Relaxed crystal structures

Ag2Pt2O3 (I41/amd), relaxed in r2SCAN:
{"group": "I4_1/amd", "origin": 2, "cell": {"a": 6.206, "c": 10.831}, "sites": [["Ag", "8c", 0, 0, 0], ["Pt", "8d", 0, 0, 0.5], ["O", "8e", 0, 0.25, 0.1323], ["O", "4b", 0, 0.25, 0.375]]}

Pt2O3F2 (I41), no spin, relaxed in r2SCAN:
{"group": "I4_1", "cell": {"a": 13.712, "c": 8.809}, "sites": [["Pt", "8b", 0.0978, 0.9472, 0.122], ["Pt", "8b", 0.0502, 0.1004, 0.875], ["Pt", "8b", 0.1991, 0.1507, 0.6215], ["Pt", "8b", -0.0017, 0.2482, 0.6275], ["O", "8b", 0.0854, 0.9571, 0.8987], ["O", "8b", 0.0424, 0.0864, 0.1043], ["O", "8b", 0.1854, 0.1582, 0.8515], ["O", "8b", 0.0144, 0.2432, 0.8506], ["O", "8b", 0.1428, 0.287, 0.6425], ["O", "8b", 0.0555, 0.1161, 0.6448], ["F", "8b", 0.1133, 0.9463, 0.3523], ["F", "8b", 0.24, 0.9883, 0.1475], ["F", "8b", 0.1375, 0.8146, 0.1252], ["F", "8b", 0.3, 0.8682, 0.3757]]}

Pt2O3Cl2 (I41), relaxed in r2SCAN:
{"group": "I4_1", "cell": {"a": 14.365, "c": 9.103}, "sites": [["Pt", "8b", 0.0954, 0.9527, 0.1022], ["Pt", "8b", 0.0525, 0.0982, 0.865], ["Pt", "8b", 0.2073, 0.1519, 0.6302], ["Pt", "8b", 0.0135, 0.2448, 0.6278], ["O", "8b", 0.0793, 0.9592, 0.8815], ["O", "8b", 0.039, 0.0858, 0.0852], ["O", "8b", 0.184, 0.1543, 0.8551], ["O", "8b", 0.0233, 0.2367, 0.8489], ["O", "8b", 0.1531, 0.281, 0.6581], ["O", "8b", 0.07, 0.1166, 0.6441], ["Cl", "8b", 0.1036, 0.9572, 0.3595], ["Cl", "8b", 0.2476, 1.0129, 0.1201], ["Cl", "8b", 0.1407, 0.8018, 0.0962], ["Cl", "8b", 0.3117, 0.8658, 0.382]]}

Cu2Zn2O3 (C2), relaxed in r2SCAN:
{"group": "C2", "cell": {"a": 11.874, "b": 3.311, "c": 4.978, "beta": 114.41}, "sites": [["Zn", "4c", 0.1408, 0, 0.9272], ["Cu", "4c", 0.4093, 0.9034, 0.6244], ["O", "4c", 0.3194, 0.0157, 0.2361], ["O", "2a", 0, 0.2004, 0]]}

Ba2Ag2O3 (C2/m), relaxed in r2SCAN:
{"group": "C2/m", "cell": {"a": 13.941, "b": 4.022, "c": 6.008, "beta": 109.02}, "sites": [["Ba", "4i", 0.3658, 0, 0.7116], ["Ag", "4i", 0.084, 0, 0.7732], ["O", "2a", 0, 0, 0], ["O", "4i", 0.1733, 0, 0.5727]]}

Na2Pt2O3 (I41/amd), relaxed in r2SCAN:
{"group": "I4_1/amd", "origin": 2, "cell": {"a": 6.259, "c": 10.913}, "sites": [["Na", "8c", 0, 0, 0], ["Pt", "8d", 0, 0, 0.5], ["O", "8e", 0, 0.25, 0.1337], ["O", "4b", 0, 0.25, 0.375]]}

Na2Pt2O3 (P41212), relaxed in r2SCAN:
{"group": "P4_12_12", "cell": {"a": 6.012, "c": 10.941}, "sites": [["Na", "8b", 0.1307, 0.2354, 0.364], ["Pt", "8b", 0.0143, 0.7512, 0.3742], ["O", "4a", 0.2342, 0.2342, 0], ["O", "8b", 0.0891, 0.7348, 0.0345]]}
